Relaxed structures from a DFT study of interstitial Cu at the intrinsic stacking fault on (111) in GaSb (F-43m)

They can include metastable forms and reference structures, such as a clean host or a free molecule. Learned potentials proposed many of the starting structures, and made any amorphous part.

A guest at one site (CuGa96Sb96, charge +1), relaxed in r2SCAN:
193
Lattice="13.009 -7.5107 0 0 15.0215 0 0 0 28.3559" pbc="T T T"
Cu 3.309 1.91 1.29
Sb 6.505 -3.755 2.638
Sb 10.825 -3.758 2.646
Sb -0.001 -0.001 2.643
Sb 8.713 0.021 2.628
Sb 6.512 3.76 2.643
Sb 10.841 3.76 2.641
Sb 0.001 7.511 2.638
Sb 4.374 7.535 2.628
Sb 8.677 7.509 2.641
Sb 2.158 11.254 2.646
Sb 4.355 -0.068 2.688
Sb 2.119 3.806 2.689
Ga 12.974 -5.021 3.548
Ga 6.604 -1.266 3.547
Ga 10.855 -1.26 3.54
Ga 8.681 2.513 3.54
Ga 12.999 2.501 3.538
Ga 6.517 6.261 3.541
Ga 10.839 6.258 3.537
Ga 2.205 6.353 3.547
Ga 4.337 10.03 3.54
Ga 8.665 10.008 3.538
Ga 2.139 13.746 3.548
Ga 4.36 2.517 3.575
Sb 12.994 -5.01 6.197
Sb 6.502 -1.253 6.193
Sb 10.835 -1.253 6.189
Sb 4.318 2.493 6.212
Sb 8.671 2.504 6.189
Sb 13.001 2.5 6.188
Sb 2.165 6.258 6.194
Sb 6.504 6.258 6.19
Sb 10.836 6.257 6.188
Sb 4.332 10.011 6.189
Sb 8.665 10.01 6.189
Sb 2.157 13.759 6.196
Ga 8.672 -2.51 7.075
Ga 13.001 -2.504 7.073
Ga 2.144 1.238 7.08
Ga 10.837 1.249 7.076
Ga 6.507 1.251 7.073
Ga 4.337 5.011 7.073
Ga 8.671 5.006 7.076
Ga 12.997 5 7.079
Ga 2.162 8.766 7.076
Ga 6.5 8.761 7.076
Ga 10.828 8.757 7.079
Ga 4.331 12.512 7.072
Sb 4.335 -2.504 9.722
Sb 8.67 -2.506 9.725
Sb 2.163 1.249 9.728
Sb 10.837 1.25 9.725
Sb 6.501 1.252 9.723
Sb -0.001 5.007 9.723
Sb 4.334 5.004 9.724
Sb 8.671 5.006 9.726
Sb 13.005 5.004 9.727
Sb 2.165 8.762 9.725
Sb 6.501 8.76 9.725
Sb 10.836 8.761 9.727
Ga 10.84 -3.756 10.61
Ga 4.334 -0.001 10.61
Ga 8.67 -0.001 10.61
Ga 13.006 0 10.611
Ga 2.166 3.755 10.611
Ga 6.504 3.755 10.612
Ga 10.838 3.753 10.613
Ga 4.334 7.51 10.611
Ga 8.669 7.51 10.613
Ga 13.004 7.508 10.613
Ga 2.167 11.266 10.61
Ga 6.503 11.264 10.611
Sb 10.84 -3.756 13.277
Sb 4.335 -0.001 13.278
Sb 8.67 -0.001 13.277
Sb 13.007 -0.001 13.278
Sb 2.167 3.754 13.278
Sb 6.503 3.754 13.279
Sb 10.839 3.753 13.279
Sb 4.334 7.509 13.278
Sb 8.67 7.51 13.279
Sb 13.007 7.509 13.28
Sb 2.167 11.265 13.277
Sb 6.503 11.264 13.278
Ga 8.671 -2.505 14.166
Ga 13.007 -2.504 14.167
Ga 6.502 1.25 14.168
Ga 10.838 1.249 14.168
Ga 2.166 1.25 14.167
Ga 4.334 5.006 14.168
Ga 8.671 5.006 14.168
Ga 13.007 5.005 14.167
Ga 2.166 8.761 14.167
Ga 6.501 8.761 14.168
Ga 10.838 8.762 14.168
Ga 4.335 12.516 14.167
Sb 10.842 -6.259 16.835
Sb 4.338 -2.503 16.834
Sb 8.674 -2.504 16.834
Sb 2.169 1.252 16.835
Sb 6.506 1.252 16.836
Sb 10.842 1.251 16.835
Sb 0.002 5.008 16.835
Sb 4.338 5.007 16.836
Sb 8.676 5.008 16.834
Sb 2.17 8.763 16.835
Sb 6.505 8.763 16.836
Sb 0.002 12.517 16.835
Ga 6.507 -3.755 17.719
Ga 10.843 -3.755 17.718
Ga 0.001 0 17.718
Ga 4.338 0 17.718
Ga 8.675 0 17.719
Ga 2.17 3.756 17.719
Ga 6.509 3.757 17.716
Ga 10.843 3.755 17.719
Ga 0.002 7.511 17.719
Ga 4.338 7.511 17.72
Ga 8.674 7.511 17.719
Ga 2.171 11.267 17.718
Sb 6.507 -3.756 20.372
Sb 10.842 -3.754 20.371
Sb 0 -0.001 20.372
Sb 4.339 -0.001 20.372
Sb 8.675 -0.001 20.373
Sb 2.169 3.756 20.373
Sb 6.512 3.759 20.368
Sb 10.843 3.755 20.372
Sb 0.002 7.511 20.373
Sb 4.338 7.512 20.374
Sb 8.674 7.511 20.373
Sb 2.171 11.266 20.371
Ga 2.169 -1.252 21.247
Ga 0.001 2.503 21.248
Ga 4.344 2.507 21.237
Ga 8.676 -5.007 21.251
Ga 6.508 -1.252 21.251
Ga 10.845 -1.251 21.253
Ga 8.676 2.503 21.252
Ga 2.17 6.26 21.251
Ga 6.506 6.261 21.252
Ga 10.841 6.258 21.252
Ga 0.004 10.016 21.25
Ga 4.339 10.016 21.253
Sb 8.68 -5.005 23.907
Sb 13.004 -5.005 23.908
Sb 6.51 -1.254 23.909
Sb 10.845 -1.249 23.911
Sb 4.373 2.524 23.895
Sb 8.683 2.504 23.91
Sb 2.169 6.263 23.91
Sb 6.51 6.265 23.91
Sb 10.838 6.256 23.909
Sb 0.007 10.018 23.907
Sb 4.341 10.015 23.911
Sb 2.169 13.763 23.908
Ga 2.201 1.27 24.703
Ga 4.341 -2.501 24.789
Ga 8.679 -2.504 24.792
Ga 6.521 1.246 24.788
Ga 10.851 1.255 24.791
Ga 0.005 5.009 24.789
Ga 4.34 5.023 24.789
Ga 8.671 5.006 24.796
Ga 13.004 5.009 24.794
Ga 2.172 8.767 24.792
Ga 6.513 8.768 24.791
Ga 10.84 8.756 24.794
Sb 8.669 -2.506 27.448
Sb 2.119 1.223 27.393
Sb 10.844 1.249 27.447
Sb 6.514 1.251 27.448
Sb 4.341 5.015 27.448
Sb 2.164 8.76 27.449
Sb 6.504 8.766 27.447
Sb 12.974 -2.506 27.451
Sb 8.666 5.003 27.453
Sb 12.994 4.996 27.45
Sb 10.824 8.754 27.45
Sb 4.318 12.488 27.451
Ga 6.506 -3.755 28.341
Ga 4.363 -0.04 28.312
Ga 8.683 -0.006 28.33
Ga 10.83 3.747 28.343
Ga 2.147 3.798 28.312
Ga 6.501 3.753 28.342
Ga 0.002 7.511 28.34
Ga 4.336 7.522 28.331
Ga 8.66 7.504 28.343
Ga 12.973 7.49 28.349
Ga 10.82 -3.773 28.35
Ga 2.143 11.257 28.35

A guest at one site (CuGa96Sb96, charge +1), relaxed in r2SCAN:
193
Lattice="13.009 -7.5107 0 0 15.0215 0 0 0 28.3559" pbc="T T T"
Cu 2.167 -0.063 1.293
Sb 10.834 -3.741 2.647
Sb 8.672 -0.002 2.639
Sb 10.838 3.71 2.629
Sb 2.167 3.755 2.643
Sb 6.51 3.769 2.646
Sb 0.002 7.507 2.641
Sb 4.332 7.506 2.641
Sb 8.671 7.509 2.639
Sb 6.506 11.221 2.629
Sb 2.168 11.256 2.642
Sb 4.403 0.017 2.688
Sb 12.94 7.527 2.689
Ga 8.686 -5.015 3.541
Ga 13.003 -4.971 3.549
Ga 6.566 -1.331 3.546
Ga 10.842 -1.242 3.539
Ga 4.342 2.541 3.549
Ga 8.659 2.495 3.54
Ga 10.778 6.181 3.547
Ga 2.167 6.261 3.537
Ga 6.502 6.268 3.539
Ga 0.004 10.002 3.541
Ga 4.332 10.001 3.54
Ga 2.168 13.741 3.577
Sb 8.669 -5.003 6.19
Sb 13.002 -4.994 6.197
Sb 6.504 -1.25 6.193
Sb 2.167 -1.232 6.213
Sb 10.839 -1.244 6.189
Sb 4.339 2.517 6.197
Sb 8.672 2.507 6.189
Sb 2.166 6.262 6.188
Sb 6.503 6.266 6.19
Sb 10.839 6.26 6.194
Sb 0 10.014 6.189
Sb 4.333 10.014 6.189
Ga 10.836 -6.253 7.074
Ga 8.677 -2.501 7.076
Ga 13.006 -2.491 7.08
Ga 2.166 1.279 7.08
Ga 6.506 1.258 7.073
Ga 10.839 1.256 7.077
Ga 4.336 5.02 7.079
Ga 8.666 5.01 7.076
Ga 13.005 5.004 7.073
Ga 2.167 8.764 7.076
Ga 6.503 8.766 7.077
Ga 4.338 12.515 7.073
Sb 8.67 -2.503 9.725
Sb 13.006 -2.501 9.728
Sb 2.166 1.255 9.728
Sb 6.502 1.25 9.723
Sb 10.839 1.254 9.725
Sb 4.334 5.009 9.728
Sb 8.67 5.008 9.726
Sb 2.166 8.762 9.726
Sb 6.502 8.764 9.725
Sb 10.838 8.761 9.724
Sb -0.001 12.519 9.724
Sb 4.332 12.518 9.723
Ga 13.007 -7.51 10.611
Ga 6.502 -3.754 10.611
Ga 10.839 -3.756 10.611
Ga 4.335 0 10.61
Ga 8.672 0.001 10.611
Ga 13.006 0.002 10.614
Ga 2.166 3.759 10.614
Ga 6.502 3.755 10.611
Ga 10.839 3.757 10.611
Ga 4.335 7.512 10.614
Ga 8.67 7.511 10.612
Ga 2.167 11.265 10.612
Sb 10.838 -3.758 13.278
Sb 4.334 -0.002 13.278
Sb 8.67 -0.002 13.278
Sb 13.006 -0.002 13.28
Sb 2.165 3.754 13.28
Sb 6.502 3.753 13.278
Sb 10.839 3.754 13.278
Sb 4.334 7.509 13.28
Sb 8.67 7.508 13.279
Sb 13.007 7.508 13.278
Sb 2.166 11.263 13.279
Sb 6.502 11.264 13.278
Ga 8.67 -2.506 14.167
Ga 13.005 -2.506 14.168
Ga 2.165 1.249 14.168
Ga 6.501 1.249 14.167
Ga 10.837 1.25 14.168
Ga 4.334 5.004 14.168
Ga 8.669 5.004 14.168
Ga 13.006 5.004 14.168
Ga 2.165 8.759 14.168
Ga 6.502 8.76 14.168
Ga 10.838 8.759 14.168
Ga 4.333 12.515 14.168
Sb 8.673 -2.506 16.835
Sb 2.168 1.249 16.836
Sb 6.505 1.249 16.835
Sb 10.841 1.25 16.836
Sb -0.001 5.005 16.836
Sb 4.337 5.004 16.836
Sb 8.673 5.004 16.836
Sb 2.168 8.758 16.834
Sb 6.505 8.76 16.836
Sb 10.84 8.759 16.835
Sb 0 12.515 16.836
Sb 4.337 12.515 16.835
Ga 10.841 -3.758 17.719
Ga 4.337 -0.003 17.718
Ga 8.674 -0.003 17.719
Ga 2.169 3.754 17.719
Ga 6.505 3.752 17.719
Ga 10.841 3.753 17.721
Ga 0 7.508 17.72
Ga 4.338 7.508 17.72
Ga 8.673 7.508 17.72
Ga 2.169 11.261 17.715
Ga 6.506 11.264 17.72
Ga 0 15.019 17.719
Sb 10.839 -3.759 20.372
Sb 4.337 -0.004 20.372
Sb 8.673 -0.004 20.373
Sb 2.168 3.754 20.373
Sb 6.506 3.751 20.372
Sb 10.84 3.752 20.374
Sb -0.001 7.507 20.373
Sb 4.337 7.507 20.373
Sb 8.672 7.507 20.373
Sb 13.008 7.507 20.373
Sb 2.168 11.256 20.368
Sb 6.505 11.262 20.374
Ga 0.001 2.501 21.248
Ga 4.337 2.501 21.248
Ga 2.169 13.76 21.236
Ga 6.506 -1.255 21.251
Ga 10.842 -1.256 21.251
Ga 8.673 2.499 21.254
Ga 2.169 6.258 21.252
Ga 6.505 6.254 21.251
Ga 10.84 6.256 21.252
Ga -0.001 10.01 21.252
Ga 4.338 10.01 21.252
Ga 8.674 10.01 21.254
Sb 13.004 -5.006 23.909
Sb 6.509 -1.256 23.91
Sb 10.842 -1.26 23.908
Sb 4.342 2.504 23.908
Sb 8.674 2.498 23.912
Sb 13.006 2.494 23.91
Sb 2.169 6.261 23.91
Sb 6.504 6.25 23.908
Sb 10.837 6.255 23.91
Sb 4.34 10.004 23.91
Sb 8.672 10.009 23.912
Sb 2.169 13.727 23.894
Ga 2.168 1.214 24.704
Ga 8.676 -2.509 24.792
Ga 6.505 1.246 24.79
Ga 10.84 1.242 24.791
Ga 0.005 5.01 24.795
Ga 4.333 5.01 24.794
Ga 8.671 5.001 24.793
Ga 12.998 4.995 24.789
Ga 2.169 8.764 24.796
Ga 6.507 8.752 24.791
Ga 10.842 8.757 24.79
Ga 4.349 12.506 24.788
Sb 8.673 -2.499 27.449
Sb 2.169 1.307 27.393
Sb 10.838 1.25 27.447
Sb 8.672 5.011 27.449
Sb 13.004 4.998 27.448
Sb 6.508 8.761 27.447
Sb 4.342 12.51 27.447
Sb 10.825 -6.228 27.452
Sb 13.007 -2.486 27.451
Sb 6.521 1.282 27.452
Sb 4.338 5.024 27.451
Sb 2.169 8.769 27.453
Ga 6.515 -3.761 28.331
Ga 4.384 -0.003 28.312
Ga 8.674 -0.001 28.341
Ga 10.831 3.75 28.331
Ga 2.168 3.797 28.349
Ga 0 7.525 28.343
Ga 4.338 7.524 28.343
Ga 8.673 7.509 28.342
Ga 12.962 7.508 28.312
Ga 2.169 11.271 28.342
Ga 10.845 -3.729 28.351
Ga 6.5 3.782 28.351

A guest at one site (CuGa96Sb96, charge +1), relaxed in r2SCAN:
193
Lattice="13.009 -7.5107 0 0 15.0215 0 0 0 28.3559" pbc="T T T"
Sb 6.504 -3.745 2.638
Sb 10.837 -3.743 2.634
Sb -0.001 0.012 2.635
Sb 4.335 0.011 2.636
Sb 8.672 0.012 2.635
Sb 13.007 0.012 2.636
Sb 2.166 3.768 2.635
Sb 6.505 3.768 2.635
Sb 10.843 3.768 2.634
Sb 4.335 7.522 2.637
Sb 8.673 7.522 2.636
Sb 2.167 11.277 2.638
Ga 8.673 -4.996 3.519
Ga 13.005 -4.994 3.51
Ga 2.167 -1.24 3.515
Ga 6.505 -1.24 3.515
Ga 10.84 -1.24 3.517
Ga 4.336 2.516 3.512
Ga 8.675 2.517 3.51
Ga 2.167 6.271 3.516
Ga 6.505 6.271 3.516
Ga 10.841 6.271 3.517
Ga -0.001 10.025 3.519
Ga 4.336 10.026 3.516
Sb 8.673 -4.998 6.176
Sb 13 -4.991 6.164
Sb 2.165 -1.242 6.171
Sb 6.506 -1.242 6.171
Sb 10.84 -1.241 6.173
Sb 4.336 2.517 6.167
Sb 8.68 2.519 6.163
Sb 13.007 2.513 6.176
Sb 2.166 6.271 6.171
Sb 6.505 6.271 6.171
Sb 10.841 6.27 6.173
Sb 4.336 10.021 6.171
Ga 4.336 -2.496 7.043
Ga 2.159 1.268 7.029
Ga 6.513 1.268 7.028
Ga 4.336 5.021 7.047
Ga 10.842 -6.25 7.057
Ga 8.674 -2.493 7.054
Ga 10.839 1.261 7.057
Ga -0.001 5.02 7.052
Ga 8.673 5.02 7.052
Ga 13.007 5.018 7.054
Ga 2.167 8.773 7.054
Ga 6.505 8.773 7.054
Sb 10.842 -6.25 9.715
Sb 8.674 -2.496 9.711
Sb 13.005 -2.489 9.707
Sb 2.136 1.285 9.684
Sb 6.535 1.285 9.684
Sb 10.837 1.26 9.715
Sb 4.335 5.023 9.702
Sb 8.675 5.022 9.707
Sb 13.005 5.014 9.711
Sb 2.168 8.772 9.709
Sb 6.503 8.771 9.709
Sb 4.335 12.513 9.702
Ga 4.336 0.04 10.428
Ga 13.008 -7.508 10.604
Ga 6.511 -3.749 10.598
Ga 10.844 -3.747 10.598
Ga 8.673 0.003 10.604
Ga 2.168 3.781 10.59
Ga 6.504 3.781 10.59
Ga 10.837 3.764 10.598
Ga -0.001 7.523 10.598
Ga 4.336 7.523 10.598
Ga 8.673 7.523 10.598
Ga 2.16 11.273 10.598
Sb 4.334 -0.085 13.134
Sb 10.843 -3.76 13.268
Sb 8.67 -0.014 13.283
Sb 13.003 -0.009 13.269
Sb 2.171 3.763 13.263
Sb 6.499 3.763 13.263
Sb 10.836 3.751 13.268
Sb 4.335 7.51 13.269
Sb 8.676 7.502 13.269
Sb 2.159 11.245 13.269
Sb 6.51 11.245 13.269
Sb 0 15.008 13.283
Ga 2.16 1.26 14.133
Ga 6.508 1.259 14.133
Ga 8.67 -2.522 14.165
Ga 13.004 -2.509 14.169
Ga 10.839 1.25 14.167
Ga 4.334 5.011 14.163
Ga 8.673 5.002 14.169
Ga 13.007 4.989 14.165
Ga 2.16 8.746 14.169
Ga 6.508 8.747 14.168
Ga 10.838 8.761 14.167
Ga 4.334 12.472 14.161
Cu 4.336 0.855 15.523
Sb 10.839 -6.252 16.834
Sb 4.336 -2.504 16.842
Sb 8.675 -2.534 16.83
Sb 13.006 -2.489 16.837
Sb 10.842 1.258 16.834
Sb 4.336 5.026 16.831
Sb 8.675 5.022 16.837
Sb 13.006 4.977 16.83
Sb 2.169 8.764 16.836
Sb 6.504 8.764 16.836
Sb 2.123 1.293 16.89
Sb 6.549 1.293 16.89
Ga 10.856 -3.755 17.739
Ga 8.72 -0.053 17.731
Ga 10.827 3.756 17.739
Ga 0.001 7.522 17.735
Ga 4.337 7.525 17.735
Ga 8.672 7.522 17.735
Ga 12.963 7.458 17.731
Ga 2.169 11.261 17.737
Ga 6.505 11.26 17.737
Ga 4.337 -0.034 17.848
Ga 2.173 3.812 17.753
Ga 6.5 3.812 17.752
Sb 6.502 -3.75 20.385
Sb 10.838 -3.743 20.385
Sb 0 0.013 20.381
Sb 8.671 0.013 20.381
Sb 13.008 0.013 20.384
Sb 2.162 3.78 20.397
Sb 6.509 3.78 20.397
Sb 10.842 3.768 20.385
Sb 4.335 7.523 20.384
Sb 8.672 7.524 20.384
Sb 2.169 11.272 20.385
Sb 4.335 0.023 20.458
Ga 8.673 -4.997 21.271
Ga 13.005 -4.992 21.269
Ga 6.52 -1.253 21.279
Ga 10.843 -1.239 21.268
Ga 8.675 2.518 21.269
Ga 13.007 2.514 21.271
Ga 4.336 2.55 21.284
Ga 2.167 6.283 21.278
Ga 6.505 6.283 21.278
Ga 10.838 6.272 21.268
Ga 4.336 10.023 21.274
Ga 2.152 13.769 21.279
Sb 8.672 -4.995 23.922
Sb 13.007 -4.997 23.921
Sb 2.165 -1.242 23.929
Sb 6.506 -1.242 23.929
Sb 10.839 -1.239 23.92
Sb 4.335 2.52 23.933
Sb 8.672 2.514 23.921
Sb 2.167 6.274 23.927
Sb 6.504 6.274 23.927
Sb 10.841 6.271 23.92
Sb -0.001 10.026 23.922
Sb 4.335 10.025 23.924
Ga 10.84 -6.247 24.804
Ga 4.336 -2.494 24.806
Ga 8.675 -2.493 24.807
Ga 13.008 -2.491 24.803
Ga 2.166 1.264 24.806
Ga 6.506 1.264 24.806
Ga 10.841 1.263 24.804
Ga 4.336 5.025 24.811
Ga 8.673 5.019 24.803
Ga 13.006 5.017 24.807
Ga 2.167 8.777 24.809
Ga 6.505 8.777 24.809
Sb 10.84 -6.247 27.457
Sb 4.335 -2.492 27.459
Sb 8.672 -2.492 27.458
Sb 13.007 -2.492 27.456
Sb 2.167 1.264 27.458
Sb 6.504 1.264 27.458
Sb 10.84 1.264 27.457
Sb 4.335 5.021 27.461
Sb 8.673 5.019 27.455
Sb 2.167 8.775 27.46
Sb 6.504 8.775 27.46
Sb -0.001 12.53 27.458
Ga 6.505 -3.743 28.34
Ga 10.84 -3.743 28.337
Ga -0.001 0.012 28.338
Ga 4.336 0.012 28.338
Ga 8.673 0.012 28.338
Ga 2.167 3.768 28.337
Ga 6.505 3.768 28.337
Ga 10.841 3.767 28.337
Ga -0.001 7.523 28.338
Ga 4.336 7.524 28.34
Ga 8.673 7.523 28.338
Ga 2.167 11.278 28.34

A guest at one site (CuGa96Sb96, charge +1), relaxed in r2SCAN:
193
Lattice="13.009 -7.5107 0 0 15.0215 0 0 0 28.3559" pbc="T T T"
Cu 1.032 1.907 1.292
Sb 6.508 -3.754 2.642
Sb 10.837 -3.754 2.643
Sb 4.342 -0.004 2.644
Sb 8.673 -0.004 2.641
Sb 12.976 0.021 2.63
Sb 6.525 3.75 2.647
Sb 10.845 3.752 2.64
Sb 4.34 7.508 2.64
Sb 8.638 7.528 2.63
Sb 2.183 11.251 2.647
Sb 2.222 3.802 2.689
Sb 12.995 7.44 2.689
Ga 8.669 -5 3.541
Ga 6.512 -1.256 3.537
Ga 10.833 -1.252 3.541
Ga 4.377 2.487 3.549
Ga 8.685 2.494 3.54
Ga 6.496 6.249 3.541
Ga 10.748 6.241 3.547
Ga 2.137 6.349 3.547
Ga 0.005 10.027 3.541
Ga 4.351 10.008 3.54
Ga 2.203 13.743 3.55
Ga 12.989 -4.996 3.577
Sb 8.679 -5.009 6.19
Sb 6.512 -1.256 6.189
Sb 10.845 -1.256 6.19
Sb 0.023 2.491 6.213
Sb 4.355 2.498 6.197
Sb 8.684 2.497 6.19
Sb 2.175 6.255 6.194
Sb 6.515 6.255 6.19
Sb 10.848 6.255 6.194
Sb 0.008 10.007 6.19
Sb 4.348 10.007 6.19
Sb 2.183 13.756 6.198
Ga 4.352 -2.514 7.08
Ga 8.679 -2.507 7.077
Ga 2.198 1.235 7.08
Ga 6.522 1.244 7.08
Ga 10.85 1.247 7.077
Ga 0.004 5.008 7.074
Ga 4.35 5.004 7.074
Ga 8.679 4.998 7.077
Ga 2.179 8.762 7.077
Ga 6.514 8.757 7.077
Ga 10.843 8.759 7.074
Ga 0.01 12.509 7.074
Sb 10.848 -6.262 9.724
Sb 4.344 -2.509 9.728
Sb 8.678 -2.507 9.726
Sb 2.177 1.247 9.729
Sb 6.513 1.247 9.728
Sb 10.848 1.247 9.726
Sb 0.006 5.002 9.724
Sb 4.341 5.005 9.724
Sb 8.679 5.003 9.726
Sb 2.175 8.759 9.726
Sb 6.512 8.758 9.726
Sb 0.005 12.514 9.724
Ga 6.512 -3.76 10.614
Ga 10.846 -3.758 10.612
Ga 0.007 -0.004 10.612
Ga 4.346 -0.005 10.614
Ga 8.681 -0.004 10.614
Ga 2.175 3.752 10.612
Ga 6.51 3.752 10.611
Ga 10.847 3.751 10.612
Ga 0.007 7.507 10.612
Ga 4.344 7.508 10.612
Ga 8.68 7.507 10.612
Ga 2.174 11.263 10.611
Sb 10.845 -3.759 13.279
Sb 0.005 -0.003 13.279
Sb 4.342 -0.004 13.281
Sb 8.678 -0.003 13.28
Sb 2.173 3.752 13.279
Sb 6.509 3.753 13.279
Sb 10.845 3.752 13.279
Sb 0.005 7.507 13.279
Sb 4.341 7.508 13.279
Sb 8.678 7.507 13.279
Sb 2.172 11.263 13.279
Sb 6.509 11.262 13.28
Ga 8.676 -2.507 14.168
Ga 2.172 1.248 14.168
Ga 6.509 1.249 14.169
Ga 10.845 1.248 14.169
Ga 0.004 5.003 14.169
Ga 4.34 5.004 14.168
Ga 8.676 5.003 14.168
Ga 2.172 8.759 14.168
Ga 6.509 8.758 14.169
Ga 10.845 8.759 14.169
Ga 0.003 12.514 14.168
Ga 4.34 12.513 14.169
Sb 10.845 -6.261 16.836
Sb 4.341 -2.506 16.836
Sb 8.676 -2.505 16.835
Sb 2.173 1.25 16.836
Sb 10.846 1.249 16.837
Sb 6.509 1.25 16.836
Sb 0.005 5.005 16.836
Sb 4.341 5.005 16.836
Sb 8.677 5.005 16.836
Sb 2.173 8.76 16.836
Sb 6.51 8.76 16.837
Sb 0.004 12.516 16.836
Ga 6.509 -3.758 17.72
Ga 10.844 -3.756 17.716
Ga 0.005 -0.002 17.719
Ga 4.342 -0.002 17.719
Ga 8.678 -0.001 17.72
Ga 2.173 3.754 17.719
Ga 6.509 3.754 17.719
Ga 10.846 3.753 17.72
Ga 0.006 7.509 17.721
Ga 4.342 7.509 17.72
Ga 8.678 7.508 17.721
Ga 2.173 11.264 17.719
Sb 10.838 -3.754 20.368
Sb 4.341 -0.004 20.373
Sb 8.676 -0.002 20.373
Sb 2.172 3.754 20.373
Sb 6.508 3.754 20.373
Sb 10.843 3.752 20.374
Sb 0.003 7.509 20.375
Sb 4.34 7.509 20.374
Sb 8.675 7.507 20.375
Sb 2.17 11.263 20.373
Sb 6.507 11.263 20.373
Sb 0.002 15.018 20.373
Ga 13.007 -5.006 21.237
Ga 2.173 -1.254 21.248
Ga 4.341 2.501 21.249
Ga 6.51 -1.255 21.253
Ga 10.844 -1.252 21.253
Ga 8.675 2.501 21.252
Ga 2.172 6.258 21.252
Ga 6.507 6.257 21.255
Ga 10.844 6.256 21.252
Ga 0.003 10.013 21.255
Ga 4.339 10.013 21.252
Ga 8.675 10.011 21.253
Sb 12.978 -4.99 23.895
Sb 6.512 -1.257 23.91
Sb 10.839 -1.248 23.91
Sb 4.346 2.504 23.909
Sb 8.671 2.503 23.909
Sb 2.172 6.261 23.911
Sb 6.506 6.258 23.913
Sb 10.841 6.253 23.911
Sb 0.001 10.012 23.913
Sb 4.336 10.015 23.909
Sb 8.668 10.013 23.91
Sb 2.172 13.76 23.909
Ga 2.141 1.267 24.705
Ga 4.347 -2.505 24.795
Ga 8.679 -2.508 24.797
Ga 6.511 1.243 24.795
Ga 10.839 1.254 24.792
Ga 0.002 5.02 24.789
Ga 4.337 5.006 24.791
Ga 8.672 5.004 24.794
Ga 2.171 8.764 24.793
Ga 6.501 8.762 24.792
Ga 10.831 8.754 24.789
Ga 0.001 12.517 24.791
Sb 2.222 1.22 27.394
Sb 10.846 1.251 27.448
Sb 0 5.012 27.448
Sb 2.177 8.757 27.45
Sb 6.507 8.757 27.448
Sb 10.836 8.759 27.449
Sb 8.684 -2.511 27.454
Sb 6.526 1.241 27.451
Sb 4.376 5.002 27.453
Sb 8.682 5.001 27.45
Sb 0.023 12.485 27.453
Sb 4.356 12.504 27.451
Ga 6.521 -3.766 28.344
Ga 10.85 -3.761 28.342
Ga 8.69 -0.009 28.344
Ga 2.195 3.795 28.312
Ga 10.845 3.752 28.342
Ga 0.006 7.519 28.332
Ga 4.341 7.509 28.342
Ga 8.668 7.501 28.332
Ga 12.988 7.468 28.313
Ga 4.378 -0.024 28.35
Ga 6.531 3.735 28.352
Ga 2.199 11.253 28.352
